Relaxed structures: Mo(110) on BaWO4(001) (scheelite structure)

The metal film is strained to fit the substrate, and the learned potential PET-MAD placed it. DFT then relaxed the substrate's upper half and the film's two nearest planes, with the rest of the film rigid.

The substrate's slab alone (8 Ba, 32 O and 8 W atoms), relaxed in r2SCAN+rVV10:
48
Lattice="5.6148 5.6148 0 -5.6148 5.6148 0 0 0 31.1348" pbc="T T F"
O -0.798 1.609 5.5
O 0.796 4.017 5.501
O -0.798 7.224 5.5
O 0.796 9.631 5.501
Ba -2.804 5.615 6.405
Ba 2.811 5.615 6.405
W 0.002 2.81 6.517
W 0.002 8.425 6.517
O 1.304 1.982 7.453
O -1.294 3.636 7.463
O 1.304 7.596 7.453
O -1.294 9.251 7.463
O -4.32 4.875 8.536
O 1.295 4.875 8.536
O -1.289 6.356 8.534
O 4.326 6.356 8.534
Ba -2.807 2.807 9.549
W -5.613 5.614 9.524
W 0.001 5.614 9.524
Ba -2.807 8.421 9.549
O 0.719 1.291 10.527
O -0.719 4.324 10.527
O 0.719 6.906 10.527
O -0.719 9.938 10.527
O -3.524 4.348 11.719
O 2.091 4.349 11.709
O -2.089 6.884 11.716
O 3.523 6.883 11.713
Ba -0.002 2.808 12.666
W -2.805 5.616 12.741
W 2.81 5.614 12.735
Ba 0.001 8.42 12.672
O -1.497 4.873 13.712
O 4.119 4.868 13.703
O -4.09 6.389 13.719
O 1.52 6.382 13.712
O 1.536 3.664 14.712
O 1.539 9.287 14.73
O -1.498 1.984 14.769
O -1.487 7.61 14.799
W -2.799 2.832 15.689
W 2.806 2.839 15.693
Ba 0.007 0.007 15.825
Ba 0.025 5.617 15.829
O -2.006 4.032 16.713
O 3.568 4.064 16.71
O -3.643 7.284 16.718
O 1.991 7.269 16.71

The substrate's slab alone (8 Ba, 32 O and 8 W atoms), relaxed in r2SCAN+rVV10:
48
Lattice="5.6148 5.6148 0 -5.6148 5.6148 0 0 0 31.1348" pbc="T T F"
O -0.798 1.609 5.5
O 0.796 4.017 5.501
O -0.798 7.224 5.5
O 0.796 9.631 5.501
Ba -2.804 5.615 6.405
Ba 2.811 5.615 6.405
W 0.002 2.81 6.517
W 0.002 8.425 6.517
O 1.304 1.982 7.453
O -1.294 3.636 7.463
O 1.304 7.596 7.453
O -1.294 9.251 7.463
O -4.32 4.875 8.536
O 1.295 4.875 8.536
O -1.289 6.356 8.534
O 4.326 6.356 8.534
Ba -2.807 2.807 9.549
W -5.613 5.614 9.524
W 0.001 5.614 9.524
Ba -2.807 8.421 9.549
O 0.719 1.291 10.527
O -0.719 4.324 10.527
O 0.719 6.906 10.527
O -0.719 9.938 10.527
O -3.524 4.349 11.711
O 2.091 4.349 11.711
O -2.091 6.884 11.713
O 3.524 6.884 11.713
Ba 0.001 2.808 12.666
W -2.806 5.615 12.736
W 2.808 5.615 12.736
Ba 0.001 8.423 12.666
O -1.507 4.859 13.71
O 4.108 4.859 13.71
O -4.102 6.375 13.712
O 1.513 6.375 13.712
O 1.518 3.65 14.749
O 1.518 9.265 14.749
O -1.509 1.972 14.759
O -1.509 7.587 14.759
W -2.806 2.813 15.693
W 2.809 2.813 15.693
Ba 0.003 0.002 15.827
Ba 0.003 5.617 15.827
O -2.006 4.01 16.714
O 3.608 4.01 16.714
O -3.612 7.237 16.715
O 2.003 7.237 16.715

The strained film alone (36 Mo atoms), relaxed in r2SCAN+rVV10:
36
Lattice="5.6148 5.6148 0 -5.6148 5.6148 0 0 0 31.1348" pbc="T T F"
Mo 1.025 1.166 18.885
Mo -0.847 3.038 18.885
Mo 2.273 3.661 18.885
Mo -2.718 4.909 18.885
Mo 0.401 5.533 18.885
Mo 3.52 6.157 18.885
Mo -1.471 7.405 18.885
Mo 1.649 8.028 18.885
Mo -0.223 9.9 18.885
Mo -0.536 0.855 21.023
Mo -2.408 2.726 21.023
Mo 0.711 3.35 21.023
Mo 3.831 3.974 21.023
Mo -4.279 4.598 21.023
Mo -1.16 5.222 21.023
Mo 1.959 5.846 21.023
Mo -3.032 7.093 21.023
Mo 0.088 7.717 21.023
Mo 1.021 1.169 23.268
Mo -0.851 3.04 23.268
Mo 2.269 3.664 23.268
Mo -2.722 4.912 23.268
Mo 0.397 5.536 23.268
Mo 3.516 6.16 23.268
Mo -1.475 7.407 23.268
Mo 1.645 8.031 23.268
Mo -0.227 9.903 23.268
Mo -0.539 0.857 25.491
Mo -2.41 2.728 25.491
Mo 0.709 3.352 25.491
Mo 3.828 3.976 25.491
Mo -4.282 4.6 25.491
Mo -1.163 5.224 25.491
Mo 1.957 5.848 25.491
Mo -3.034 7.096 25.491
Mo 0.085 7.719 25.491
